Relaxed structures: amorphous SiO2/HfO2 with an oxide layer of 50% Dy and 50% Te

Each slab has the added oxide between SiO2 below and HfO2 above. Learned potentials melted, quenched and relaxed it. DFT then relaxed only its middle, for up to 12 steps.

A slab (Dy4Hf24O110Si24Te4), relaxed in r2SCAN:
166
Lattice="10.5 0 0 0 10.5 0 0 0 30" pbc="T T F"
O 7.487 4.775 5.375
O 4.785 4.361 5.484
O 6.222 2.207 5.647
O 2.153 3.563 5.844
O 9.976 4.324 5.808
O 9.567 6.902 5.84
Si 6.265 3.812 5.933
O 0.274 1.742 6.133
Si 8.825 5.439 6.137
O 1.538 8.068 6.06
O 9.984 9.557 6.229
O 6.051 10.086 6.207
O 8.296 1.01 6.3
Si 0.625 3.317 6.378
Si 3.409 4.463 6.367
O 2.889 5.972 6.388
O 4.306 8.141 6.464
Si 6.728 1.001 6.63
Si 10.488 8.053 6.578
Si 9.77 0.587 6.721
Si 2.859 7.511 6.828
Si 5.507 8.925 7.21
O 6.395 3.799 7.553
O 8.242 5.737 7.624
O 6.797 7.999 7.648
O 0.604 3.731 7.932
O 3.838 4.085 7.901
O 0.049 7.833 8.229
O 9.853 0.628 8.328
O 6.477 1.127 8.258
Si 7.15 6.618 8.441
O 2.609 7.785 8.412
O 4.895 9.647 8.528
Si 5.287 4.387 8.563
O 5.663 5.964 8.629
Si 1.237 8.194 9.242
Si 5.836 0.153 9.358
Si 0.993 3.6 9.522
O 1.089 9.755 9.75
Si 0.101 0.6 9.764
O 0.914 2.016 9.903
O 7.799 6.795 9.899
O 5.42 3.715 10.015
O 6.933 9.738 10.114
O 2.398 4.179 10.197
O 10.426 4.644 10.189
O 5.078 1.12 10.396
O 1.064 7.168 10.484
O 7.487 2.181 10.819
Si 5.894 2.455 10.905
O 9.551 0.55 11
Si 0.305 5.882 11.177
Si 7.967 6.658 11.505
Si 2.748 4.738 11.715
O 3.821 6.027 11.747
Si 6.819 9.323 11.684
Si 8.36 1.273 11.878
O 9.49 6.336 11.927
O 5.29 8.741 11.861
O 6.992 5.57 12.138
O 7.796 8.146 12.099
Te 3.58 7.962 12.16
O 1.368 5.38 12.289
O 5.509 2.653 12.443
O 7.302 0.14 12.485
O 3.138 3.506 12.658
O 8.852 2.128 13.116
Si 4.157 2.413 13.332
O 3.696 0.913 13.515
Te 6.003 5.361 13.88
O 3.701 8.039 13.96
O 7.163 4.097 14.57
O 6.785 6.864 14.673
O 4.688 2.993 14.761
Hf 8.406 2.596 15.019
O 9.02 8.761 15.29
Dy 3.908 10.223 15.362
O 9.574 0.818 15.481
O 9.618 3.906 15.639
Te 9.074 6.937 15.603
O 1.596 10.127 15.728
O 4.901 5.406 15.849
O 6.073 9.476 15.905
O 2.497 4.112 16.001
Si 0.404 0.556 16.347
Hf 7.888 10.07 16.431
O 7.369 1.538 16.51
Te 4.232 3.701 16.451
Dy 5.457 7.439 16.61
O 0.273 7.051 16.66
O 3.404 8.385 16.728
O 3.881 1.332 16.815
Dy 0.637 4.118 17.02
O 0.888 1.907 17.123
O 7.91 7.101 17.081
Hf 1.543 8.617 17.284
O 0.017 10.113 17.649
O 8.119 9.892 18.407
O 6.355 5.064 18.602
O 1.508 5.272 18.725
O 5.909 7.706 18.702
O 2.289 10.178 18.712
Hf 3.898 1.071 18.778
O 9.523 5.201 18.775
O 5.495 10.4 18.776
Dy 7.158 1.45 18.92
O 9.319 2.243 18.901
Hf 7.574 6.608 19.118
Hf 0.602 1.378 19.194
O 2.393 2.49 19.25
O 5.163 2.561 19.247
O 1.391 7.698 19.192
Si 0.272 6.349 19.338
O 9.54 7.496 19.539
Hf 9.13 3.824 20.348
Hf 2.09 4.171 20.341
Hf 5.791 4.175 20.252
Hf 5.63 9.05 20.264
Hf 8.891 9.343 20.269
Hf 2.388 9.083 20.449
O 7.398 2.904 20.535
O 3.948 8.006 20.562
O 7.387 8.06 20.649
O 0.293 10.385 20.624
O 0.431 2.891 20.67
O 3.902 4.932 20.725
O 3.792 0.128 20.792
O 7.396 0.133 20.795
O 7.547 5.397 20.82
O 0.448 5.592 20.843
O 2.145 4.199 22.455
O 5.647 4.196 22.453
O 9.142 4.198 22.452
O 2.149 9.449 22.459
O 5.643 9.448 22.452
O 9.144 9.447 22.455
O 9.145 1.474 22.649
O 2.146 6.727 22.649
O 5.645 6.725 22.647
O 9.146 6.726 22.649
O 2.145 1.477 22.651
O 5.643 1.476 22.651
Hf 0.395 0.364 22.94
Hf 3.894 0.362 22.941
Hf 7.393 0.363 22.937
Hf 0.394 5.614 22.937
Hf 3.895 5.613 22.935
Hf 7.394 5.613 22.936
Hf 2.145 2.95 24.039
Hf 5.644 2.95 24.04
Hf 9.143 2.951 24.037
Hf 2.147 8.198 24.041
Hf 5.645 8.199 24.037
Hf 9.145 8.199 24.04
O 0.392 4.246 24.41
O 3.896 4.245 24.411
O 7.395 4.247 24.413
O 0.394 9.495 24.415
O 3.898 9.494 24.417
O 7.392 9.496 24.412
O 0.394 1.805 24.464
O 3.893 1.803 24.466
O 7.395 1.804 24.462
O 0.396 7.054 24.463
O 3.896 7.052 24.462
O 7.395 7.054 24.461

A slab (Dy4Hf24O110Si24Te4), relaxed in r2SCAN:
166
Lattice="10.5 0 0 0 10.5 0 0 0 30" pbc="T T F"
O 8.751 1.072 5.391
O 0.899 1.515 5.507
O 9.747 3.645 5.598
O 7.981 8.925 5.668
O 6.188 0.344 5.868
O 3.649 1.097 5.922
O 9.071 6.394 5.875
Si 9.928 2.061 5.978
Si 7.746 10.481 6.108
O 7.373 4.471 6.247
Si 8.949 4.845 6.38
Si 2.13 1.106 6.506
Si 8.864 7.868 6.55
O 10.311 8.581 6.629
Si 5.07 1.144 6.721
O 5.533 2.681 6.887
O 1.906 10.106 7.082
Si 6.373 3.944 7.397
O 9.815 1.931 7.607
O 2.064 2.247 7.639
O 8.029 0.079 7.713
O 5.334 5.141 7.738
Si 0.784 9.171 7.766
O 9.45 4.824 7.937
O 8.181 7.773 8.034
O 4.922 0.519 8.221
Si 9.256 0.728 8.546
O 1.421 7.861 8.451
O 7.304 3.575 8.691
O 10.433 10.126 8.778
O 3.167 4.187 8.888
Si 4.35 5.271 9.007
Si 2.384 2.801 9.102
O 3.718 6.763 9.086
Si 8.519 4.52 9.237
Si 7.937 7.471 9.616
Si 2.293 7.263 9.653
Si 4.606 0.862 9.801
O 7.883 5.886 9.761
O 8.741 1.32 9.92
O 3.286 1.77 9.907
O 1.068 3.044 9.947
O 5.215 4.883 10.295
O 6.536 7.904 10.361
O 9.312 4.013 10.535
O 1.554 6.095 10.507
O 5.79 1.641 10.575
O 9.119 8.111 10.554
O 2.564 8.376 10.743
O 4.268 10.146 10.775
Si 0.16 3.43 11.195
Si 8.863 1.319 11.522
Si 3.567 9.101 11.768
Si 5.01 4.897 11.889
O 10.236 2.069 11.972
Si 6.244 7.604 11.966
O 8.842 10.311 11.998
Si 6.056 2.026 12.139
Si 1.91 5.677 12.051
Si 8.989 8.721 12.07
O 7.668 2.14 12.209
O 3.448 5.2 12.175
O 0.907 4.401 12.262
O 6.027 6.048 12.41
O 4.832 8.284 12.367
O 5.383 3.455 12.497
O 7.609 8.112 12.718
O 10.286 8.481 12.992
O 2.493 9.389 12.971
O 1.706 6.832 13.149
O 5.506 0.873 13.159
Si 1.325 8.365 13.596
O 7.921 0.194 14.784
O 7.222 3.118 14.848
Te 9.034 1.716 14.944
Te 1.72 3.1 14.903
O 3.524 1.308 14.963
Te 5.361 0.892 15.128
O 3.044 4.38 15.136
O 1.259 8.687 15.153
O 0.072 0.51 15.301
O 0.25 4.269 15.255
O 4.885 9.691 15.717
Te 6.905 4.655 15.854
Dy 9.267 9.28 15.993
O 4.941 6.628 16.15
Dy 2.182 10.486 16.163
O 9.159 7.13 16.351
O 1.701 2.307 16.613
O 8.759 1.782 16.762
Hf 3.506 5.529 16.765
Hf 10.256 5.542 16.758
O 1.625 6.336 16.848
O 5.516 3.903 16.919
O 8.309 4.43 17.122
Dy 5.375 8.277 17.54
O 7.564 9.176 17.481
O 2.907 9.39 17.944
O 10.434 9.131 18.128
O 0.057 4.002 18.242
O 3.31 4.026 18.237
O 3.457 1.447 18.44
O 6.945 6.777 18.448
O 3.543 6.878 18.421
O 0.028 1.442 18.642
O 6.874 1.764 18.558
Hf 5.079 2.711 18.634
Hf 8.838 2.654 18.575
O 10.296 6.584 18.601
Hf 1.669 7.83 18.634
Hf 8.629 7.907 18.661
Hf 1.693 2.705 18.777
O 5.29 9.613 19.469
O 5.483 4.17 19.835
O 8.561 4.234 19.896
Hf 3.415 10.49 19.883
Hf 6.896 0.262 20.001
Dy 3.506 5.402 20.041
O 8.569 9.47 20.013
Hf 10.432 10.474 19.992
Hf 10.408 5.223 20.098
Hf 6.892 5.613 20.081
O 1.664 9.337 20.137
O 1.567 4.059 20.262
O 1.784 1.374 20.432
O 8.697 1.479 20.41
O 1.597 6.702 20.389
O 5.124 1.466 20.466
O 8.662 6.76 20.515
O 5.266 6.695 20.602
O 3.431 0.292 22.143
O 6.935 0.29 22.144
O 10.43 0.296 22.145
O 3.429 5.54 22.148
O 6.931 5.541 22.145
O 10.437 5.547 22.15
O 3.432 2.817 22.34
O 6.934 2.817 22.339
O 10.433 2.824 22.336
O 3.432 8.066 22.342
O 6.934 8.067 22.34
O 10.434 8.073 22.339
Hf 1.68 1.706 22.625
Hf 5.182 1.704 22.627
Hf 8.684 1.705 22.629
Hf 1.682 6.954 22.634
Hf 5.182 6.953 22.631
Hf 8.684 6.956 22.63
Hf 3.432 4.289 23.731
Hf 6.933 4.288 23.729
Hf 10.434 4.29 23.731
Hf 3.433 9.54 23.728
Hf 6.934 9.54 23.729
Hf 10.434 9.543 23.729
O 1.681 0.335 24.098
O 5.182 0.333 24.1
O 8.681 0.333 24.104
O 1.683 5.584 24.11
O 5.181 5.582 24.103
O 8.68 5.582 24.101
O 1.681 3.141 24.155
O 5.183 3.141 24.153
O 8.685 3.141 24.157
O 1.683 8.394 24.158
O 5.183 8.392 24.154
O 8.684 8.392 24.156

A slab (Dy4Hf24O110Si24Te4), relaxed in r2SCAN:
166
Lattice="10.5 0 0 0 10.5 0 0 0 30" pbc="T T F"
O 8.5 3.417 5.042
O 6.526 1.433 5.56
Si 7.221 2.867 5.961
O 3.839 0.305 6.13
O 5.876 3.805 6.174
Si 9.366 3.855 6.431
Si 5.399 0.698 6.526
O 9.153 5.465 6.583
O 0.466 3.497 6.651
O 6.089 9.77 6.794
O 1.533 9.385 6.981
Si 2.679 0.043 7.277
O 8.234 2.994 7.313
O 3.312 3.668 7.274
O 7.688 7.738 7.372
O 1.906 1.447 7.509
Si 4.943 3.433 7.485
Si 1.785 3.06 7.576
O 5.182 1.82 7.716
Si 8.811 6.591 7.704
O 10.291 7.312 7.896
Si 6.584 8.789 7.961
Si 1.046 8.331 8.16
O 2.461 7.602 8.603
O 5.242 8.067 8.584
O 3.459 9.999 8.623
O 5.672 4.279 8.664
O 8.081 5.749 8.902
O 7.314 9.8 9.01
O 1.367 3.552 9.072
Si 3.756 8.474 9.155
O 0.505 9.265 9.374
Si 6.945 4.747 9.573
O 7.555 3.384 10.151
Si 7.647 9.37 10.549
Si 0.95 3.728 10.61
O 7.364 7.791 10.627
O 3.794 8.538 10.742
O 9.945 3.212 10.913
O 1.249 5.319 10.883
O 6.418 5.504 10.925
Si 0.198 9.324 10.949
O 9.132 9.671 11.062
O 1.816 2.67 11.489
Si 8.425 3.112 11.487
O 0.468 7.856 11.624
O 0.943 0.058 11.674
O 6.684 9.968 11.689
Si 6.746 6.831 11.768
O 7.898 1.684 12.077
Si 1.25 6.458 12.062
Si 3.96 8.032 12.262
Si 1.374 1.433 12.442
O 5.364 7.285 12.446
O 2.743 6.983 12.502
Si 6.817 0.695 12.748
O 8.245 4.149 12.685
O 5.256 1.2 12.813
O 7.824 6.905 13.038
O 3.964 9.322 13.245
O 2.693 1.08 13.251
O 0.614 5.696 13.328
O 0.257 1.921 13.529
Si 4.074 0.412 13.635
O 7.21 0.195 14.24
Dy 9.114 5.233 14.193
O 3.873 4.373 14.433
Te 8.123 8.493 14.378
Te 5.532 3.613 14.81
Si 0.285 2.303 15.13
O 6.437 8.4 15.132
Te 1.628 8.562 15.068
O 4.303 0.623 15.216
O 6.718 5.033 15.228
O 0.089 3.921 15.302
Dy 2.109 5.169 15.421
O 3.078 7.19 15.415
O 0.487 7.065 15.452
O 10.385 9.642 15.47
O 8.562 7.048 15.658
O 1.656 1.75 15.768
O 9.523 1.572 15.885
Dy 6.089 10.434 16.355
Si 9.66 0.094 16.547
O 5.053 2.975 16.524
Dy 6.522 6.738 16.724
O 2.131 9.111 16.764
O 8.266 9.763 16.87
Hf 3.226 1.938 16.998
O 4.643 5.817 17.245
O 2.394 3.801 17.312
Hf 10.059 6.616 17.259
O 5.122 8.616 17.378
O 1.559 6.22 17.525
Hf 3.378 7.542 17.475
O 8.418 5.418 17.68
O 4.678 0.731 17.868
O 10.204 0.296 18.093
O 7.436 1.15 18.319
O 9.779 7.998 18.557
O 2.318 1.427 18.77
O 6.502 6.681 18.951
Hf 1.928 4.78 19.052
Hf 5.148 5.115 19.146
O 10.303 5.379 19.082
O 3.069 8.808 19.106
Hf 8.584 9.643 19.109
O 6.967 3.999 19.16
Si 8.618 4.758 19.221
O 3.358 6.296 19.288
Hf 4.744 9.844 19.278
O 6.694 9.318 19.435
O 9.146 3.105 19.469
O 3.829 3.635 19.612
Hf 0.357 1.522 19.651
Te 7.456 2.145 19.867
O 1.272 3.213 20.183
O 8.963 0.664 20.469
Hf 10.208 7.047 20.545
Hf 3.076 2.079 20.665
O 8.43 5.607 20.68
Hf 6.612 7.502 20.744
O 8.562 8.264 20.726
O 1.094 8.377 20.667
O 4.635 0.765 20.766
Hf 2.893 7.636 20.812
O 4.832 8.37 20.862
O 1.498 0.71 21.005
O 5.224 5.771 21.011
O 1.51 5.885 20.962
O 3.187 4.017 22.578
O 6.684 4.021 22.581
O 10.19 4.025 22.576
O 3.189 9.269 22.569
O 6.688 9.273 22.573
O 10.188 9.274 22.577
O 3.19 1.296 22.771
O 6.69 1.3 22.766
O 10.19 1.301 22.764
O 3.188 6.543 22.765
O 6.69 6.547 22.768
O 10.187 6.552 22.774
Hf 1.439 0.183 23.055
Hf 4.94 0.182 23.055
Hf 8.44 0.184 23.056
Hf 1.435 5.433 23.06
Hf 4.938 5.428 23.059
Hf 8.439 5.435 23.062
Hf 3.189 2.766 24.162
Hf 6.69 2.766 24.162
Hf 10.19 2.768 24.158
Hf 3.19 8.016 24.153
Hf 6.689 8.019 24.157
Hf 10.189 8.022 24.162
O 1.435 4.06 24.534
O 4.934 4.061 24.538
O 8.441 4.06 24.532
O 1.441 9.312 24.528
O 4.938 9.311 24.527
O 8.438 9.313 24.53
O 1.437 1.618 24.584
O 4.942 1.619 24.583
O 8.44 1.618 24.584
O 1.441 6.87 24.585
O 4.939 6.87 24.579
O 8.437 6.871 24.59

A slab (Dy4Hf24O110Si24Te4), relaxed in r2SCAN:
166
Lattice="10.5 0 0 0 10.5 0 0 0 30" pbc="T T F"
O 8.848 3.365 5.445
O 1.021 2.878 5.466
O 9.662 0.844 5.596
O 3.728 3.622 5.631
O 8.934 8.699 5.593
O 1.872 5.429 5.652
O 8.555 5.945 5.675
O 5.6 1.878 5.934
O 6.349 4.383 5.927
Si 10.038 2.383 5.985
Si 2.183 3.877 6.061
Si 7.954 4.515 6.192
O 3.03 7.819 6.28
Si 8.817 10.15 6.328
Si 5.149 3.364 6.379
Si 9.135 7.288 6.394
O 4.617 9.996 6.448
O 7.244 10.468 6.444
Si 1.817 6.752 6.607
O 0.26 7.228 6.572
Si 5.798 0.552 6.824
Si 4.233 8.568 7.114
O 5.679 7.827 7.309
O 10.024 2.492 7.613
O 2.139 3.711 7.682
O 8.171 4.303 7.807
O 8.223 7.359 7.753
O 9.385 9.998 7.829
O 4.959 3.397 8.007
O 2.187 6.271 8.119
O 5.723 0.973 8.406
Si 6.803 7.678 8.478
Si 9.48 3.697 8.555
O 3.749 8.803 8.629
O 1.15 9.013 8.626
O 0.044 4.913 8.658
Si 1.66 4.864 8.714
Si 10.202 9.527 9.11
Si 5.254 2.322 9.225
O 7.028 8.989 9.443
O 6.265 6.53 9.51
Si 2.467 8.922 9.542
O 9.243 3.14 10.024
O 9.453 8.401 10.049
O 10.348 0.298 10.108
O 3.989 1.917 10.183
O 2.176 4.591 10.209
O 6.348 2.957 10.264
O 2.263 7.639 10.48
O 2.699 10.209 10.459
Si 8.008 8.765 10.732
Si 6.05 6.625 11.125
Si 3.821 0.634 11.196
O 5.228 0.014 11.59
Si 9.522 3.284 11.606
O 4.621 7.225 11.601
O 7.294 7.604 11.628
Si 9.921 0.299 11.67
O 8.39 10.068 11.689
Si 6.5 3.589 11.776
Si 1.849 4.53 11.812
O 6.081 5.156 11.761
Si 3.025 7.338 11.853
O 0.208 4.331 11.96
O 9.907 1.817 12.167
O 8.082 3.653 12.241
O 2.321 5.999 12.43
O 0.519 9.973 12.528
O 2.667 3.441 12.593
O 2.973 0.763 12.666
O 5.716 2.718 12.88
O 2.765 8.565 12.874
Si 2.034 9.989 13.15
Dy 6.392 0.515 13.344
O 8.485 0.559 14.276
Dy 3.741 2.831 14.325
O 6.696 9.095 14.54
O 1.889 10.028 14.744
O 4.792 4.756 14.934
O 5.14 1.176 14.999
Te 8.495 9.326 14.967
O 2.103 4.819 15.108
Te 3.506 6.092 15.095
O 1.674 2.032 15.761
Te 7.496 4.369 15.788
O 9.181 3.589 16.147
Te 1.642 0.292 16.5
Dy 0.824 3.919 16.541
O 6.739 2.998 16.838
O 8.46 9.779 16.762
Hf 5.329 1.39 16.927
O 3.393 6.393 16.907
O 3.443 10.315 16.93
O 3.939 2.716 16.962
O 7.593 5.634 17.159
O 6.997 0.886 18.374
O 1.831 4.338 18.389
O 1.948 1.158 18.535
Dy 8.483 2.733 18.515
O 9.759 1.009 18.614
O 9.737 4.696 18.574
O 9.82 8.065 18.63
O 7.304 8.102 18.702
O 2.051 8.199 18.669
O 4.551 8.161 18.795
Hf 8.457 9.81 18.824
O 4.51 1.098 18.873
O 4.401 4.659 18.854
Hf 3.299 6.487 18.924
Hf 8.566 6.465 18.869
Hf 3.254 2.894 18.969
Hf 3.258 9.818 19.082
O 6.926 2.978 20.011
O 7.031 6.105 20.137
Hf 0.562 1.128 20.188
Hf 0.559 4.539 20.16
O 1.747 6.259 20.246
Hf 0.638 8.119 20.176
Hf 5.949 8.103 20.221
Hf 5.97 1.1 20.259
Hf 5.731 4.583 20.317
O 1.766 2.85 20.429
O 7.074 9.897 20.44
O 1.776 9.926 20.462
O 9.726 2.847 20.592
O 9.723 6.37 20.633
O 9.745 9.819 20.598
O 4.475 2.838 20.714
O 4.519 6.427 20.698
O 4.552 9.851 20.702
O 0.391 1.107 22.324
O 5.643 1.109 22.343
O 0.391 4.602 22.328
O 5.641 4.608 22.343
O 0.391 8.107 22.326
O 5.644 8.104 22.342
O 3.115 1.106 22.531
O 8.362 1.103 22.527
O 3.117 4.602 22.533
O 8.362 4.604 22.521
O 3.118 8.107 22.532
O 8.363 8.103 22.518
Hf 4.233 2.853 22.829
Hf 9.48 2.854 22.806
Hf 4.234 6.355 22.826
Hf 9.482 6.353 22.806
Hf 4.232 9.856 22.825
Hf 9.48 9.853 22.805
Hf 1.639 1.103 23.914
Hf 6.898 1.102 23.925
Hf 1.643 4.601 23.916
Hf 6.899 4.603 23.922
Hf 1.642 8.104 23.913
Hf 6.9 8.101 23.921
O 0.348 2.853 24.281
O 2.79 2.851 24.35
O 5.604 2.857 24.302
O 8.047 2.854 24.339
O 0.35 6.354 24.28
O 2.789 6.354 24.343
O 5.603 6.355 24.302
O 8.047 6.353 24.337
O 8.046 9.848 24.339
O 0.347 9.859 24.279
O 2.788 9.854 24.346
O 5.603 9.856 24.297

A slab (Dy4Hf24O110Si24Te4), relaxed in r2SCAN:
166
Lattice="10.5 0 0 0 10.5 0 0 0 30" pbc="T T F"
O 0.058 4.29 5.3
O 0.013 8.662 5.292
O 9.067 2.102 5.408
O 8.322 10.027 5.371
O 1.52 6.485 5.543
O 8.272 7.332 5.566
O 2.578 8.879 5.632
O 6.614 1.457 5.689
O 2.605 4.09 5.665
O 8.034 4.657 5.762
Si 9.034 8.709 5.941
Si 8.101 0.973 6.045
Si 9.26 3.594 5.969
Si 1.323 4.971 6.04
Si 1.286 8.006 6.02
O 4.25 2.17 6.149
O 4.821 10.1 6.055
O 4.728 7.453 6.186
Si 5.319 1.043 6.545
O 4.949 4.838 6.487
Si 3.943 8.838 6.482
Si 3.852 3.66 6.577
Si 8.076 6.075 6.569
Si 5.199 6.271 7.192
O 6.773 6.34 7.453
O 9.481 3.463 7.586
O 1.049 8.034 7.633
O 9.126 8.83 7.566
O 8.233 0.871 7.667
O 1.112 4.947 7.668
O 9.29 6.03 7.651
O 5.707 0.946 8.135
O 3.523 3.583 8.137
O 3.565 8.89 8.061
Si 10.117 4.784 8.29
O 4.507 6.543 8.639
Si 10.39 8.672 8.569
Si 7.152 0.854 8.886
O 1.491 1.993 8.914
O 0.321 10.16 8.988
Si 4.128 7.979 9.271
Si 2.857 2.791 9.394
O 7.496 10.017 9.696
Si 0.651 0.962 9.876
O 10.122 4.824 9.858
O 9.978 7.878 9.937
O 5.491 8.482 9.928
O 3.877 1.794 10.087
O 7.175 1.999 10.083
O 9.756 1.788 10.218
O 3.02 7.872 10.436
O 2.381 3.928 10.497
Si 6.603 9.23 10.807
Si 8.484 2.179 11.071
O 1.281 0.54 11.274
Si 9.669 4.775 11.38
Si 9.248 7.787 11.375
O 7.663 8.14 11.414
O 8.417 3.755 11.534
O 5.317 3.91 11.59
Dy 5.127 1.687 11.737
Si 1.938 4.47 11.926
O 9.25 6.233 11.883
Si 3.142 7.278 11.936
O 5.96 10.196 11.88
O 2.071 6.072 12.037
O 4.643 6.63 12.193
O 0.365 4.16 12.252
O 8.334 1.339 12.439
Te 6.018 5.333 12.458
O 9.963 8.671 12.545
O 3.485 1.321 13.107
O 2.879 8.375 13.062
O 2.718 3.84 13.185
Dy 1.801 10.278 13.154
Si 7.825 1.356 13.995
O 6.395 2.131 14.011
Si 2.726 2.438 14.006
O 5.639 4.814 14.234
O 1.335 1.748 14.405
Hf 9.345 8.894 14.424
O 7.967 10.35 14.558
O 8.845 2.33 14.912
O 0.407 9.811 14.965
Te 8.605 4.231 15.076
Te 3.487 6.649 15.15
O 9.218 7.128 15.298
O 3.516 2.785 15.368
O 1.626 6.701 15.38
Hf 5.426 3.152 15.63
O 3.201 10.445 15.553
Te 4.871 9.845 16.072
O 3.788 5.209 16.33
Dy 1.369 0.755 16.44
O 5.662 1.221 16.387
O 7.245 4.109 16.374
O 9.87 4.533 16.39
O 4.012 7.943 16.39
Hf 0.141 6.521 16.641
O 0.023 8.241 17.492
O 4.971 3.259 17.646
O 1.814 2.553 17.827
Hf 3.109 4.191 17.919
O 1.43 5.537 18.042
O 4.807 10.065 17.977
O 1.968 9.963 18.14
Hf 5.492 1.479 18.514
O 7.488 2.041 18.465
O 10.102 0.818 18.659
Dy 7.975 4.199 18.741
O 9.154 6.102 19.01
Hf 0.261 9.292 19.099
O 4.156 5.122 19.225
O 8.666 9.296 19.369
O 9.955 3.601 19.454
O 3.752 8.154 19.5
O 3.829 1.502 19.578
Hf 0.873 2.201 19.56
Hf 8.264 0.764 19.742
Hf 3.33 10.034 19.666
Hf 0.597 5.592 19.881
O 6.472 7.042 20.095
O 6.377 0.409 20.237
Hf 4.459 6.607 20.342
Hf 8.363 7.494 20.293
O 1.388 0.148 20.423
O 1.839 3.855 20.368
O 0.118 7.66 20.379
O 6.983 4.044 20.612
O 2.29 6.402 20.969
O 8.422 1.433 21.611
O 0.402 2.041 21.793
O 3.377 9.818 21.799
O 0.056 5.271 21.943
O 8.333 6.363 22.04
O 8.505 9.194 22.096
O 4.916 5.577 22.156
O 5.821 8.951 22.237
Hf 1.709 0.401 22.437
Hf 1.424 3.746 22.402
Hf 6.408 4.059 22.422
Hf 6.85 0.297 22.505
O 5.713 2.137 22.577
Hf 1.316 7.008 22.659
O 0.858 8.976 22.773
O 2.736 2.296 22.929
Hf 6.987 7.48 23.184
Hf 9.407 1.982 23.347
O 2.352 5.202 23.408
O 8.041 3.477 23.469
Hf 9.196 5.29 23.564
Hf 4.195 9.117 23.64
Hf 9.58 9.26 23.806
O 6.918 5.553 23.871
O 2.899 7.53 23.866
O 8.23 0.438 24.013
O 0.228 0.532 23.958
Hf 4.322 1.887 24.01
O 0.004 3.67 23.99
Hf 4.206 5.79 23.971
O 5.514 0.198 24.131
O 10.279 6.95 24.05
O 3.001 0.179 24.17
O 5.284 7.503 24.404
O 4.653 3.837 24.485
O 8.046 8.238 24.577
